Relaxed crystal structures

MgHgS2 (P-4m2), relaxed in r2SCAN:
{"group": "P-4m2", "cell": {"a": 4.121, "c": 5.711}, "sites": [["Mg", "1a", 0, 0, 0], ["Hg", "1c", 0.5, 0.5, 0.5], ["S", "2g", 0, 0.5, 0.233]]}

MgCdTe2 (R3m), relaxed in r2SCAN:
{"group": "R3m", "cell": {"a": 4.608, "c": 22.514}, "sites": [["Mg", "3a", 0, 0, 0], ["Cd", "3a", 0, 0, 0.4986], ["Te", "3a", 0, 0, 0.3725], ["Te", "3a", 0, 0, 0.8756]]}

BaHgS2 (Pmc21), relaxed in r2SCAN:
{"group": "Pmc2_1", "cell": {"a": 4.249, "b": 14.483, "c": 7.397}, "sites": [["Ba", "2a", 0, 0.1011, 0], ["Ba", "2a", 0, 0.3904, 0.3238], ["Hg", "2b", 0.5, 0.1419, 0.5032], ["Hg", "2b", 0.5, 0.3531, 0.8402], ["S", "2a", 0, 0.2218, 0.6129], ["S", "2b", 0.5, 0.0166, 0.2757], ["S", "2b", 0.5, 0.2629, 0.1043], ["S", "2b", 0.5, 0.4681, 0.6158]]}
